Relaxed structures from a DFT study of EtI adsorbed on bare α-MoO3(010)

They can include metastable forms and reference structures, such as a clean host or a free molecule. Learned potentials proposed many of the starting structures, and made any amorphous part.

A slab (C2H5IMo18O54), relaxed in r2SCAN+rVV10 with the first 27 atoms held:
80
Lattice="11.0355 0 0 0 11.7096 0 0 0 27" pbc="T T F"
O 2.753 3.767 5
O 6.432 3.767 5
O 10.111 3.767 5
O 2.753 7.671 5
O 6.432 7.671 5
O 10.111 7.671 5
O 2.753 11.574 5
O 6.432 11.574 5
O 10.111 11.574 5
Mo 2.754 3.602 6.657
Mo 6.432 3.602 6.657
Mo 10.111 3.602 6.657
Mo 2.754 7.505 6.657
Mo 6.432 7.505 6.657
Mo 10.111 7.505 6.657
Mo 2.754 11.409 6.657
Mo 6.432 11.409 6.657
Mo 10.111 11.409 6.657
O 2.754 1.868 6.876
O 6.432 1.868 6.876
O 10.111 1.868 6.876
O 2.754 5.771 6.876
O 6.432 5.771 6.876
O 10.111 5.771 6.876
O 2.754 9.674 6.876
O 6.432 9.674 6.876
O 10.111 9.674 6.876
O 0.915 3.901 7.186
O 4.594 3.901 7.191
O 8.271 3.901 7.193
O 0.917 7.808 7.201
O 4.592 7.804 7.197
O 8.271 7.803 7.188
O 0.916 11.7 7.197
O 4.591 11.704 7.196
O 8.272 11.707 7.191
O 2.757 3.896 9.023
O 6.433 3.897 9.029
O 10.107 3.893 9.022
O 2.755 7.805 9.041
O 6.435 7.801 9.027
O 10.107 7.801 9.008
O 6.436 11.703 9.021
O 10.11 11.705 9.021
O 2.752 11.698 9.059
O 0.918 2.033 9.291
O 4.591 2.026 9.332
O 8.271 2.026 9.343
O 0.914 5.918 9.305
O 4.594 5.929 9.339
O 8.272 5.931 9.343
O 8.274 9.834 9.334
O 0.904 9.834 9.422
O 4.598 9.833 9.361
Mo 0.914 4.189 9.55
Mo 0.909 0.305 9.569
Mo 4.598 0.293 9.574
Mo 8.271 0.291 9.561
Mo 4.593 4.194 9.563
Mo 8.271 4.195 9.563
Mo 0.909 8.087 9.563
Mo 4.596 8.097 9.571
Mo 8.274 8.1 9.559
O 8.279 0.12 11.22
O 0.853 0.225 11.233
O 4.659 0.154 11.232
O 0.913 4.031 11.21
O 4.59 4.029 11.221
O 8.275 4.03 11.221
O 0.86 7.828 11.207
O 4.621 7.921 11.229
O 8.29 7.941 11.219
H 10.545 9.987 12.249
C 10.539 9.806 13.325
I 2.588 9.863 13.308
H 10.575 8.73 13.493
H 9.592 10.185 13.721
H 0.643 11.592 13.819
C 0.639 10.523 14.009
H 0.672 10.338 15.08

A slab (C2H5IMo18O54), relaxed in r2SCAN+rVV10 with the first 27 atoms held:
80
Lattice="11.0355 0 0 0 11.7096 0 0 0 27" pbc="T T F"
O 2.753 3.767 5
O 6.432 3.767 5
O 10.111 3.767 5
O 2.753 7.671 5
O 6.432 7.671 5
O 10.111 7.671 5
O 2.753 11.574 5
O 6.432 11.574 5
O 10.111 11.574 5
Mo 2.754 3.602 6.657
Mo 6.432 3.602 6.657
Mo 10.111 3.602 6.657
Mo 2.754 7.505 6.657
Mo 6.432 7.505 6.657
Mo 10.111 7.505 6.657
Mo 2.754 11.409 6.657
Mo 6.432 11.409 6.657
Mo 10.111 11.409 6.657
O 2.754 1.868 6.876
O 6.432 1.868 6.876
O 10.111 1.868 6.876
O 2.754 5.771 6.876
O 6.432 5.771 6.876
O 10.111 5.771 6.876
O 2.754 9.674 6.876
O 6.432 9.674 6.876
O 10.111 9.674 6.876
O 8.27 0.002 7.201
O 0.916 3.9 7.192
O 4.595 3.897 7.199
O 8.27 3.893 7.193
O 0.915 7.803 7.194
O 4.592 7.803 7.193
O 8.272 7.807 7.186
O 0.914 11.707 7.189
O 4.594 11.707 7.196
O 6.432 0 9.043
O 2.752 3.896 9.03
O 10.115 3.899 9.016
O 2.753 7.799 9.03
O 6.429 7.8 9.024
O 10.114 7.799 9.024
O 2.747 11.704 9.021
O 10.112 11.705 9.015
O 6.435 3.893 9.061
O 0.912 2.026 9.339
O 0.916 5.93 9.347
O 4.594 5.926 9.343
O 8.267 5.942 9.284
O 0.914 9.833 9.34
O 4.592 9.83 9.332
O 8.272 9.825 9.318
O 4.588 2.026 9.368
O 8.281 2.03 9.414
Mo 0.911 0.292 9.561
Mo 4.587 0.287 9.57
Mo 8.273 0.286 9.566
Mo 0.916 4.194 9.564
Mo 4.592 4.193 9.579
Mo 8.281 4.215 9.566
Mo 0.914 8.098 9.564
Mo 4.593 8.097 9.563
Mo 8.271 8.093 9.553
O 8.311 0.049 11.217
O 0.9 0.129 11.221
O 4.545 0.097 11.224
O 0.902 4.022 11.222
O 4.553 4.046 11.24
O 8.354 4.139 11.227
O 0.91 7.937 11.223
O 4.596 7.939 11.222
O 8.273 7.93 11.212
H 9.677 2.035 12.315
I 6.565 2.161 13.29
C 9.648 2.194 13.393
H 9.609 3.267 13.578
H 8.484 0.405 13.808
H 10.582 1.806 13.813
C 8.49 1.468 14.027
H 8.427 1.627 15.1

A slab (C2H5IMo18O54), relaxed in r2SCAN+rVV10 with the first 27 atoms held:
80
Lattice="11.0355 0 0 0 11.7096 0 0 0 27" pbc="T T F"
O 2.753 3.767 5
O 6.432 3.767 5
O 10.111 3.767 5
O 2.753 7.671 5
O 6.432 7.671 5
O 10.111 7.671 5
O 2.753 11.574 5
O 6.432 11.574 5
O 10.111 11.574 5
Mo 2.754 3.602 6.657
Mo 6.432 3.602 6.657
Mo 10.111 3.602 6.657
Mo 2.754 7.505 6.657
Mo 6.432 7.505 6.657
Mo 10.111 7.505 6.657
Mo 2.754 11.409 6.657
Mo 6.432 11.409 6.657
Mo 10.111 11.409 6.657
O 2.754 1.868 6.876
O 6.432 1.868 6.876
O 10.111 1.868 6.876
O 2.754 5.771 6.876
O 6.432 5.771 6.876
O 10.111 5.771 6.876
O 2.754 9.674 6.876
O 6.432 9.674 6.876
O 10.111 9.674 6.876
O 0.912 0 7.2
O 8.275 -0.001 7.2
O 0.913 3.896 7.198
O 4.592 3.9 7.193
O 8.273 3.897 7.193
O 0.915 7.802 7.191
O 4.593 7.803 7.194
O 8.271 7.804 7.191
O 4.594 11.707 7.184
O 2.752 3.899 9.035
O 6.43 3.9 9.025
O 2.755 7.798 9.032
O 6.432 7.799 9.031
O 10.11 7.799 9.024
O 2.763 11.705 9.003
O 6.429 11.705 9.01
O 10.11 3.895 9.052
O 10.111 11.707 9.056
O 4.594 2.029 9.34
O 0.912 5.93 9.333
O 4.592 5.931 9.346
O 8.275 5.935 9.324
O 0.915 9.825 9.316
O 4.594 9.832 9.335
O 8.271 9.829 9.331
O 0.92 2.027 9.389
O 8.267 2.03 9.374
Mo 0.927 0.284 9.562
Mo 4.595 0.293 9.555
Mo 8.266 0.291 9.564
Mo 0.913 4.197 9.58
Mo 4.591 4.195 9.567
Mo 8.265 4.202 9.573
Mo 0.914 8.095 9.56
Mo 4.593 8.098 9.566
Mo 8.272 8.096 9.562
O 1.007 0.06 11.211
O 4.596 0.122 11.213
O 8.205 0.093 11.219
O 4.597 4.029 11.225
O 0.927 4.071 11.242
O 8.224 4.077 11.233
O 0.904 7.949 11.222
O 4.594 7.942 11.225
O 8.28 7.94 11.222
H 10.051 10.529 12.569
I 10.223 1.997 13.308
C 10.148 10.644 13.649
H 8.374 0.175 13.857
H 0.173 10.674 13.894
C 9.421 0.158 14.143
H 9.71 9.759 14.12
H 9.515 0.302 15.216

A slab (C2H5IMo18O54), relaxed in r2SCAN+rVV10 with the first 27 atoms held:
80
Lattice="11.0355 0 0 0 11.7096 0 0 0 27" pbc="T T F"
O 2.753 3.767 5
O 6.432 3.767 5
O 10.111 3.767 5
O 2.753 7.671 5
O 6.432 7.671 5
O 10.111 7.671 5
O 2.753 11.574 5
O 6.432 11.574 5
O 10.111 11.574 5
Mo 2.754 3.602 6.657
Mo 6.432 3.602 6.657
Mo 10.111 3.602 6.657
Mo 2.754 7.505 6.657
Mo 6.432 7.505 6.657
Mo 10.111 7.505 6.657
Mo 2.754 11.409 6.657
Mo 6.432 11.409 6.657
Mo 10.111 11.409 6.657
O 2.754 1.868 6.876
O 6.432 1.868 6.876
O 10.111 1.868 6.876
O 2.754 5.771 6.876
O 6.432 5.771 6.876
O 10.111 5.771 6.876
O 2.754 9.674 6.876
O 6.432 9.674 6.876
O 10.111 9.674 6.876
O 0.911 0 7.2
O 8.275 -0.001 7.201
O 0.914 3.896 7.198
O 4.592 3.9 7.194
O 8.272 3.897 7.193
O 0.915 7.802 7.192
O 4.593 7.803 7.194
O 8.271 7.804 7.191
O 4.594 11.708 7.183
O 2.752 3.899 9.036
O 6.431 3.9 9.027
O 10.11 3.894 9.049
O 2.754 7.797 9.032
O 6.432 7.798 9.032
O 10.111 7.799 9.025
O 2.764 11.705 8.998
O 6.428 11.705 9.006
O 10.111 11.706 9.062
O 4.594 2.03 9.34
O 0.912 5.929 9.337
O 4.593 5.931 9.346
O 8.274 5.933 9.326
O 0.916 9.825 9.318
O 4.594 9.831 9.335
O 8.271 9.828 9.33
O 0.92 2.027 9.384
O 8.267 2.029 9.373
Mo 0.929 0.285 9.56
Mo 4.595 0.293 9.553
Mo 8.264 0.29 9.562
Mo 0.913 4.196 9.58
Mo 4.592 4.195 9.568
Mo 8.266 4.2 9.574
Mo 0.914 8.095 9.561
Mo 4.593 8.097 9.566
Mo 8.272 8.095 9.562
O 1.024 0.066 11.208
O 4.594 0.121 11.211
O 8.192 0.09 11.217
O 4.596 4.03 11.226
O 0.921 4.063 11.241
O 8.233 4.074 11.234
O 0.903 7.949 11.223
O 4.594 7.942 11.226
O 8.281 7.94 11.223
H 10.058 10.462 12.436
I 10.191 1.905 13.322
C 10.197 10.532 13.514
H 0.231 10.576 13.717
H 8.407 0.012 13.842
H 9.798 9.617 13.962
C 9.464 0.006 14.091
H 9.592 0.1 15.166
